Relaxed structures from a DFT study of self-trapped holes (a peroxide at charge +2) in amorphous InGaZnO4

They can include metastable forms and reference structures, such as a clean host or a free molecule. Learned potentials proposed many of the starting structures, and made any amorphous part.

A periodic cell (24 Ga, 24 In, 96 O and 24 Zn atoms, charge +2), relaxed in r2SCAN:
168
Lattice="12.747 0 0 0 12.747 0 0 0 12.747" pbc="T T T"
O 6.885 2.794 0.018
O 2.521 4.282 0.031
In 8.861 1.862 0.177
O 10.382 6.898 0.248
In 6.953 10.006 0.182
O 9.732 3.709 0.329
O 6.781 5.646 0.325
O 3.811 6.848 0.379
Zn 5.142 1.964 0.493
Ga 10.019 11.561 0.526
O 5.933 8.259 0.63
O 8.999 9.689 0.64
O 11.273 0.186 0.66
In 3.349 11.595 0.668
In 0.309 3.272 0.776
O 0.969 6.682 1.133
O 1.53 12.616 1.108
Zn 3.846 8.648 1.321
O 12.505 10.344 1.377
O 3.985 0.784 1.517
Zn 6.962 7.029 1.706
Zn 3.427 4.049 1.757
Zn 6.803 4.162 1.766
O 5.126 3.238 2.107
Ga 10.327 6.957 2.083
Zn 12.424 12.25 2.144
O 8.215 1.709 2.191
O 1.839 2.957 2.244
Zn 10.175 4.019 2.152
O 11.66 2.754 2.294
O 7.006 10.419 2.338
Ga 2.212 1.117 2.358
O 3.859 10.432 2.411
O 9.618 11.519 2.453
In 7.759 12.494 2.5
O 11.307 5.547 2.644
O 8.55 7.29 2.704
In 8.948 9.442 2.824
O 8.335 4.406 2.937
O 10.898 8.51 2.872
Ga 12.365 9.58 3.04
In 1.5 6.864 3.117
O 3.415 7.819 3.052
Zn 5.083 1.594 3.243
O 6.183 6.085 3.263
Ga 5.442 10.67 3.325
O 0.592 0.843 3.423
O 3.032 5.187 3.385
O 5.9 12.472 3.619
Ga 4.449 6.436 3.723
O 1.056 8.829 3.921
O 11.953 11.15 3.917
O 3.242 1.511 3.988
Ga 11.951 2.165 4.024
In 8.39 2.559 4.138
Zn 2.933 9.641 4.144
Ga 7.985 5.892 4.181
In 2.307 3.443 4.495
O 8.353 0.303 4.601
In 10.059 11.766 4.645
O 10.281 3.354 4.71
In 11.442 5.289 4.696
O 5.085 9.566 4.722
O 6.407 2.066 4.848
O 8.973 9.876 4.847
O 0.548 6.289 4.895
Zn 0.391 12.347 4.899
O 0.273 3.446 5.005
O 9.654 6.367 5.011
O 2.331 11.499 4.989
O 11.246 0.818 5.106
Ga 6.62 0.238 5.424
Ga 3.206 0.326 5.409
O 7.57 4.558 5.545
O 4.462 6.891 5.492
O 3.903 3.647 5.846
Zn 5.822 3.627 5.846
Ga 5.712 8.25 5.843
O 7.337 7.279 5.862
In 0.528 7.932 6.146
In 9.465 8.205 6.065
O 11.507 8.958 6.131
O 4.838 12.622 6.055
Zn 9.582 3.978 6.515
O 2.217 1.323 6.605
Zn 3.692 5.544 6.608
O 2.212 9.068 6.61
Zn 1.827 10.903 6.808
O 10.114 11.738 6.801
O 0.161 12.032 6.826
O 11.427 4.938 6.86
Ga 0.183 3.821 6.989
O 1.881 4.534 7.124
Ga 7.232 5.774 7.085
Zn 11.682 10.545 7.143
In 10.886 0.914 7.249
O 7.115 12.318 7.16
O 5.597 4.941 7.42
O 9.354 2.261 7.516
O 5.47 8.863 7.549
O 12.549 2.134 7.611
In 3.166 2.834 7.833
Ga 8.58 11.417 7.786
O 8.367 9.58 7.889
Ga 1.063 0.595 7.978
O 8.633 4.881 8.016
O 10.106 7.273 7.994
In 5.176 12.303 8.064
O 3.379 6.778 8.236
In 3.54 8.874 8.232
O 0.284 7.157 8.301
O 2.246 11.893 8.438
O 4.71 1.567 8.456
Ga 11.522 5.987 8.484
O 6.95 6.828 8.803
Zn 9.952 9.016 8.933
O 0.025 4.43 9.043
In 1.75 5.668 9.099
O 11.618 10.003 9.053
In 8.594 3.097 9.225
In 5.035 5.9 9.235
O 11.966 0.359 9.255
O 1.812 1.789 9.317
In 6.753 8.919 9.279
O 4.665 10.671 9.255
O 3.405 4.3 9.402
O 9.346 11.932 9.4
In 8.854 6.391 9.608
Zn 0.224 8.582 9.719
O 2.119 9.344 9.754
In 12.606 2.47 9.916
O 6.699 3.156 10.001
Ga 5.51 1.815 10.081
Ga 2.061 11.189 10.13
Ga 11.257 11.582 10.068
O 6.231 0.114 10.205
O 10.819 5.918 10.239
O 8.846 8.332 10.436
O 10.589 2.96 10.474
O 5.005 7.81 10.59
O 9.589 1.883 10.791
O 6.908 10.361 10.822
Zn 8.082 12.049 10.806
O 8.568 4.727 10.875
Ga 5.184 11.435 10.895
O 1.956 6.694 10.958
Zn 2.525 1.273 11.075
O 0.478 11.354 11.104
O 5.291 5.145 11.171
Zn 3.133 8.34 11.209
O 3.26 12.154 11.199
Zn 3.652 3.975 11.264
O 4.274 2.122 11.452
Ga 6.935 4.277 11.637
Ga 10.439 4.614 11.628
O 12.331 8.393 11.559
O 10.531 10.843 11.609
O 0.73 1.918 11.85
In 10.23 8.735 11.953
O 12.25 4.674 12.233
Ga 5.417 6.788 12.209
Zn 0.149 0.091 12.349
Zn 12.293 6.622 12.463
Zn 0.65 9.782 12.546
Ga 2.212 6.092 12.673
O 2.653 9.579 12.68
O 5.32 11.299 12.716
O 8.393 12.509 12.742

A periodic cell (24 Ga, 24 In, 96 O and 24 Zn atoms, charge +2), relaxed in HSE06:
168
Lattice="12.747 0 0 0 12.747 0 0 0 12.747" pbc="T T T"
O 6.874 2.81 0.014
O 2.563 4.296 0.03
In 8.824 1.879 0.167
In 6.94 10.003 0.177
O 9.724 3.699 0.32
O 6.759 5.647 0.318
O 3.787 6.911 0.287
O 10.381 6.944 0.276
Zn 5.124 1.97 0.491
Ga 10.008 11.588 0.515
O 5.942 8.256 0.621
O 8.982 9.713 0.63
O 11.297 0.163 0.673
In 3.358 11.595 0.666
In 0.297 3.251 0.771
O 1.555 12.626 1.099
O 0.983 6.66 1.152
Zn 3.843 8.657 1.313
O 12.574 10.332 1.414
O 3.997 0.772 1.535
Zn 6.959 7.02 1.705
Zn 3.412 4.044 1.775
Zn 6.792 4.16 1.756
O 5.118 3.231 2.104
Zn 10.177 4.026 2.138
Ga 10.314 6.977 2.105
Zn 12.447 12.228 2.143
O 8.199 1.699 2.184
O 1.828 2.947 2.226
O 11.665 2.762 2.296
O 7.008 10.434 2.332
Ga 2.218 1.119 2.358
O 3.876 10.436 2.412
O 9.613 11.525 2.448
In 7.767 12.494 2.521
O 11.275 5.558 2.661
O 8.54 7.312 2.708
In 8.948 9.459 2.813
O 8.321 4.404 2.936
O 10.891 8.533 2.871
O 3.415 7.797 3.028
In 1.503 6.864 3.128
Ga 12.37 9.576 3.062
Zn 5.08 1.59 3.249
O 6.177 6.091 3.272
Ga 5.454 10.67 3.332
O 0.599 0.835 3.418
O 3.027 5.179 3.409
O 5.916 12.467 3.633
Ga 4.446 6.435 3.733
O 1.068 8.822 3.928
O 11.947 11.144 3.932
O 3.235 1.523 3.997
Ga 11.968 2.161 4.014
In 8.395 2.559 4.115
Zn 2.93 9.658 4.113
Ga 7.979 5.888 4.181
In 2.315 3.442 4.517
O 8.363 0.306 4.597
In 10.063 11.768 4.643
O 10.266 3.356 4.706
In 11.427 5.286 4.699
O 5.093 9.56 4.72
O 6.429 2.074 4.847
O 8.993 9.875 4.835
O 0.517 6.307 4.886
Zn 0.392 12.345 4.896
O 0.285 3.436 5.002
O 9.648 6.375 5.001
O 2.344 11.507 4.997
O 11.245 0.825 5.094
Ga 6.632 0.25 5.424
Ga 3.213 0.334 5.417
O 4.456 6.895 5.495
O 7.569 4.574 5.552
O 3.906 3.641 5.865
Zn 5.83 3.629 5.856
O 7.336 7.292 5.876
Ga 5.706 8.25 5.854
In 9.474 8.202 6.047
O 11.507 8.947 6.149
O 4.849 12.648 6.061
In 0.518 7.921 6.164
Zn 9.573 3.971 6.517
O 2.224 1.315 6.619
Zn 3.703 5.54 6.623
O 2.174 9.06 6.661
Zn 1.828 10.906 6.807
O 10.11 11.752 6.795
O 0.157 12.029 6.818
O 11.428 4.926 6.854
Ga 0.181 3.811 6.991
O 1.878 4.518 7.121
Ga 7.241 5.787 7.089
Zn 11.671 10.55 7.147
In 10.889 0.92 7.229
O 7.123 12.323 7.155
O 5.606 4.962 7.426
O 9.371 2.263 7.535
O 12.546 2.123 7.603
O 5.452 8.844 7.564
In 3.157 2.826 7.843
Ga 8.585 11.421 7.786
O 8.359 9.59 7.895
Ga 1.055 0.583 7.979
O 8.628 4.878 8.022
O 10.1 7.26 7.984
In 5.196 12.319 8.059
O 3.371 6.771 8.248
In 3.529 8.862 8.242
O 0.278 7.138 8.304
O 2.212 11.881 8.45
O 4.705 1.567 8.465
Ga 11.52 5.974 8.479
O 6.967 6.833 8.812
Zn 9.948 9.002 8.923
O 0.029 4.41 9.037
In 1.745 5.652 9.098
O 11.613 9.996 9.053
O 11.96 0.353 9.248
In 8.593 3.103 9.222
In 5.04 5.922 9.224
O 4.656 10.7 9.23
O 1.802 1.785 9.311
In 6.758 8.912 9.269
O 3.404 4.302 9.39
O 9.346 11.918 9.401
In 8.864 6.388 9.61
Zn 0.229 8.569 9.732
O 2.133 9.335 9.769
In 12.601 2.45 9.901
O 6.715 3.132 10.008
Ga 5.512 1.809 10.082
Ga 2.064 11.179 10.137
Ga 11.251 11.574 10.06
O 6.227 0.109 10.203
O 10.816 5.887 10.226
O 8.873 8.319 10.441
O 10.6 2.938 10.493
O 5.018 7.814 10.569
O 9.591 1.918 10.787
O 6.897 10.344 10.814
Zn 8.071 12.037 10.799
O 8.569 4.724 10.868
Ga 5.177 11.428 10.879
O 1.923 6.675 10.95
Zn 2.527 1.27 11.062
O 5.312 5.159 11.141
O 0.482 11.352 11.104
Zn 3.129 8.315 11.228
O 3.26 12.152 11.197
Zn 3.677 3.987 11.25
O 4.276 2.126 11.445
Ga 6.938 4.283 11.625
Ga 10.45 4.585 11.613
O 12.322 8.396 11.571
O 10.541 10.849 11.615
O 0.721 1.923 11.84
In 10.228 8.752 11.961
Ga 5.426 6.801 12.187
O 12.237 4.675 12.269
Zn 0.161 0.088 12.35
Zn 12.276 6.63 12.505
Zn 0.651 9.787 12.547
Ga 2.202 6.085 12.663
O 2.661 9.602 12.679
O 5.316 11.288 12.697
O 8.408 12.54 12.72

A periodic cell (24 Ga, 24 In, 96 O and 24 Zn atoms, charge +1, net moment 1 μB), relaxed in r2SCAN:
168
Lattice="12.747 0 0 0 12.747 0 0 0 12.747" pbc="T T T"
O 6.822 2.878 0.042
O 2.577 4.325 0.025
O 8.307 12.367 0.143
In 8.731 1.834 0.16
In 7.031 10.104 0.155
O 9.856 3.545 0.257
O 6.777 5.698 0.317
O 10.408 6.939 0.282
O 3.804 6.97 0.269
Zn 5.104 2.012 0.494
Ga 10.023 11.527 0.546
O 5.984 8.327 0.588
In 3.361 11.614 0.649
O 11.289 0.139 0.671
O 9.048 9.663 0.666
In 0.253 3.226 0.781
O 0.977 6.688 1.119
O 1.535 12.615 1.107
Zn 3.878 8.697 1.304
O 12.541 10.308 1.397
O 3.987 0.799 1.512
Zn 6.981 7.092 1.685
Zn 3.406 4.045 1.759
Zn 6.751 4.234 1.782
O 5.105 3.255 2.143
Zn 10.157 4.002 2.078
Ga 10.348 6.96 2.105
Zn 12.444 12.221 2.148
O 8.165 1.711 2.188
O 1.82 2.954 2.223
O 11.639 2.734 2.32
O 7.028 10.397 2.346
Ga 2.211 1.119 2.357
O 3.877 10.446 2.409
O 9.65 11.497 2.489
In 7.782 12.475 2.484
O 11.289 5.511 2.632
O 8.558 7.288 2.712
In 8.966 9.431 2.844
O 8.345 4.411 2.905
O 10.921 8.49 2.935
O 3.437 7.81 3.008
In 1.513 6.861 3.103
Ga 12.389 9.562 3.063
Zn 5.097 1.589 3.244
O 6.191 6.078 3.22
Ga 5.465 10.661 3.321
O 0.601 0.835 3.426
O 3.032 5.189 3.387
O 5.917 12.463 3.615
Ga 4.463 6.436 3.702
O 1.095 8.82 3.936
O 11.985 11.136 3.929
O 3.245 1.513 3.984
Ga 11.95 2.152 4.041
In 8.393 2.571 4.125
Zn 2.963 9.639 4.146
Ga 8.005 5.893 4.172
In 2.314 3.444 4.503
O 8.375 0.302 4.591
In 10.081 11.758 4.642
O 10.281 3.331 4.738
In 11.434 5.262 4.691
O 5.102 9.55 4.716
O 6.419 2.055 4.843
O 0.539 6.284 4.87
O 8.979 9.869 4.863
Zn 0.413 12.344 4.905
O 0.281 3.435 5.002
O 9.672 6.373 4.997
O 2.362 11.494 4.994
O 11.268 0.798 5.119
Ga 6.648 0.226 5.413
Ga 3.223 0.329 5.409
O 7.593 4.539 5.519
O 4.47 6.897 5.468
O 3.927 3.632 5.832
Zn 5.846 3.61 5.848
O 7.35 7.246 5.841
Ga 5.736 8.235 5.847
In 0.557 7.923 6.136
In 9.482 8.194 6.072
O 11.531 8.941 6.123
O 4.86 12.642 6.056
O 2.22 1.315 6.603
Zn 9.608 3.898 6.57
Zn 3.729 5.534 6.585
O 2.243 9.062 6.621
Zn 1.857 10.896 6.818
O 10.14 11.704 6.784
O 0.186 12.008 6.822
O 11.434 4.919 6.855
Ga 0.198 3.816 6.99
O 1.907 4.529 7.078
Ga 7.287 5.735 7.083
Zn 11.71 10.523 7.142
O 7.138 12.271 7.142
In 10.88 0.891 7.262
O 5.622 4.946 7.383
O 9.304 2.178 7.511
O 12.546 2.124 7.597
O 5.513 8.862 7.551
In 3.166 2.831 7.821
O 8.399 9.511 7.842
Ga 8.602 11.351 7.751
Ga 1.054 0.587 7.983
O 8.649 4.817 8.039
O 10.129 7.245 7.99
In 5.21 12.331 8.066
O 3.425 6.777 8.215
In 3.586 8.879 8.242
O 0.315 7.156 8.276
O 4.731 1.596 8.438
O 2.251 11.901 8.445
Ga 11.555 5.976 8.479
O 6.995 6.81 8.788
Zn 9.975 8.992 8.932
O 0.086 4.448 9
O 11.658 9.958 9.047
In 1.792 5.681 9.069
O 11.972 0.319 9.232
In 5.083 5.892 9.205
O 4.674 10.7 9.243
O 1.798 1.805 9.308
In 8.678 2.992 9.324
In 6.802 8.91 9.3
O 3.436 4.303 9.376
O 9.384 11.775 9.372
In 8.89 6.347 9.61
Zn 0.268 8.555 9.722
O 2.155 9.345 9.754
In 12.579 2.479 9.9
O 6.684 3.26 9.956
Ga 5.534 1.885 10.061
Ga 2.086 11.189 10.136
Ga 11.274 11.536 10.054
O 6.223 0.164 10.184
O 10.87 5.929 10.242
O 10.622 3.02 10.273
O 8.855 8.31 10.429
O 5.057 7.863 10.54
O 8.85 1.434 10.835
O 6.961 10.434 10.784
Zn 8.133 12.258 10.756
O 8.599 4.74 10.931
O 1.967 6.705 10.925
Ga 5.223 11.452 10.878
Zn 2.527 1.292 11.058
O 0.492 11.34 11.098
Zn 3.675 4.01 11.246
O 5.291 5.208 11.163
Zn 3.165 8.348 11.22
O 3.271 12.181 11.191
O 4.276 2.15 11.431
Ga 10.506 4.466 11.513
Ga 6.933 4.321 11.618
O 12.354 8.377 11.553
O 10.559 10.834 11.621
O 0.722 1.906 11.843
In 10.249 8.729 11.943
O 12.282 4.65 12.219
Ga 5.456 6.86 12.177
Zn 0.149 0.075 12.339
Zn 12.27 6.589 12.447
Zn 0.658 9.769 12.544
Ga 2.22 6.119 12.649
O 2.661 9.621 12.666
O 5.324 11.305 12.697

A periodic cell (24 Ga, 24 In, 96 O and 24 Zn atoms, charge +1, net moment 1 μB), relaxed in HSE06:
168
Lattice="12.747 0 0 0 12.747 0 0 0 12.747" pbc="T T T"
O 6.817 2.88 0.045
O 2.646 4.343 0.01
In 8.687 1.825 0.205
O 9.85 3.487 0.233
O 3.788 7.009 0.188
In 7.002 10.083 0.169
O 8.329 12.406 0.176
O 6.752 5.684 0.316
O 10.409 6.987 0.309
Zn 5.078 2.017 0.49
O 5.987 8.307 0.589
Ga 10.018 11.537 0.555
O 11.301 0.122 0.682
O 9.026 9.687 0.663
In 3.36 11.611 0.659
In 0.22 3.189 0.773
O 0.993 6.66 1.127
O 1.546 12.613 1.11
Zn 3.875 8.693 1.296
O 12.557 10.296 1.416
O 3.986 0.785 1.528
Zn 6.98 7.066 1.687
Zn 3.376 4.034 1.779
Zn 6.731 4.224 1.789
O 5.088 3.241 2.136
Zn 10.147 4 2.052
Ga 10.339 6.974 2.124
O 8.112 1.701 2.216
O 1.794 2.941 2.18
Zn 12.459 12.204 2.15
O 11.624 2.726 2.316
Ga 2.209 1.127 2.357
O 3.89 10.44 2.414
O 7.024 10.4 2.351
O 9.647 11.489 2.503
In 7.79 12.462 2.512
O 11.255 5.509 2.633
O 8.55 7.303 2.715
In 8.965 9.438 2.843
O 8.335 4.402 2.905
O 10.915 8.501 2.947
O 3.445 7.772 2.981
In 1.523 6.858 3.103
Ga 12.389 9.559 3.078
O 6.191 6.065 3.232
Zn 5.097 1.589 3.255
Ga 5.47 10.661 3.336
O 0.604 0.833 3.421
O 3.026 5.17 3.42
O 5.926 12.457 3.632
Ga 4.464 6.42 3.711
O 1.113 8.817 3.921
O 11.985 11.132 3.94
O 3.236 1.539 3.994
Ga 11.962 2.149 4.029
In 8.4 2.565 4.124
Zn 2.958 9.659 4.124
Ga 8.008 5.882 4.171
O 8.382 0.289 4.596
In 2.328 3.454 4.566
In 10.086 11.753 4.649
O 10.274 3.332 4.725
In 11.435 5.253 4.677
O 5.103 9.543 4.718
O 0.513 6.312 4.849
O 6.445 2.059 4.858
O 9.003 9.856 4.861
Zn 0.417 12.345 4.901
O 0.287 3.435 4.987
O 9.677 6.371 4.981
O 2.377 11.513 4.998
O 11.265 0.803 5.105
Ga 6.658 0.235 5.423
Ga 3.233 0.347 5.418
O 7.611 4.553 5.537
O 4.478 6.892 5.468
O 3.958 3.623 5.864
Zn 5.877 3.606 5.886
O 7.36 7.26 5.852
Ga 5.737 8.232 5.853
In 9.513 8.185 6.048
In 0.558 7.92 6.143
O 11.545 8.943 6.131
O 4.867 12.657 6.068
O 2.227 1.315 6.617
Zn 9.603 3.918 6.551
Zn 3.757 5.529 6.602
O 2.217 9.069 6.651
O 11.439 4.924 6.837
Zn 1.862 10.915 6.814
O 10.139 11.724 6.786
O 0.187 12.011 6.811
Ga 0.199 3.822 6.991
O 1.914 4.512 7.033
Ga 7.309 5.763 7.093
Zn 11.703 10.535 7.148
In 10.888 0.906 7.238
O 7.142 12.286 7.15
O 5.649 4.976 7.403
O 9.327 2.195 7.503
O 12.547 2.127 7.583
O 5.499 8.832 7.562
In 3.159 2.83 7.833
Ga 8.612 11.384 7.771
O 8.385 9.555 7.878
Ga 1.04 0.586 7.989
O 8.668 4.843 8.043
O 10.127 7.253 7.973
In 5.224 12.349 8.072
O 3.42 6.787 8.218
In 3.576 8.886 8.243
O 0.316 7.154 8.265
O 4.734 1.611 8.436
Ga 11.559 5.975 8.465
O 2.219 11.899 8.46
O 7.026 6.827 8.801
Zn 9.97 8.99 8.922
O 0.11 4.455 8.968
O 11.652 9.959 9.047
In 1.796 5.684 9.058
O 11.982 0.313 9.211
In 5.094 5.944 9.193
O 4.654 10.709 9.216
O 1.787 1.818 9.303
In 8.744 3.045 9.3
In 6.808 8.91 9.287
O 3.438 4.323 9.353
O 9.398 11.828 9.384
In 8.913 6.362 9.625
Zn 0.266 8.546 9.73
O 2.161 9.341 9.765
In 12.568 2.489 9.878
O 6.752 3.195 9.982
Ga 5.545 1.87 10.053
Ga 2.071 11.183 10.141
Ga 11.286 11.534 10.052
O 6.171 0.129 10.163
O 10.881 5.912 10.22
O 10.636 2.989 10.265
O 8.887 8.312 10.44
O 5.071 7.859 10.527
O 8.583 1.443 10.812
O 6.931 10.402 10.797
Zn 8.09 12.165 10.76
O 8.616 4.751 10.933
O 1.933 6.69 10.916
Ga 5.182 11.432 10.868
Zn 2.526 1.297 11.044
O 5.341 5.209 11.116
O 0.478 11.34 11.097
Zn 3.716 4.024 11.218
Zn 3.154 8.33 11.23
O 3.253 12.173 11.196
O 4.285 2.154 11.415
Ga 10.527 4.413 11.476
Ga 6.957 4.312 11.612
O 12.343 8.382 11.561
O 10.546 10.85 11.623
O 0.71 1.908 11.831
In 10.251 8.752 11.957
Ga 5.463 6.854 12.159
Zn 0.158 0.077 12.345
O 12.258 4.642 12.253
Zn 12.251 6.588 12.471
Ga 2.216 6.107 12.634
Zn 0.656 9.768 12.552
O 2.66 9.636 12.673
O 5.308 11.284 12.685
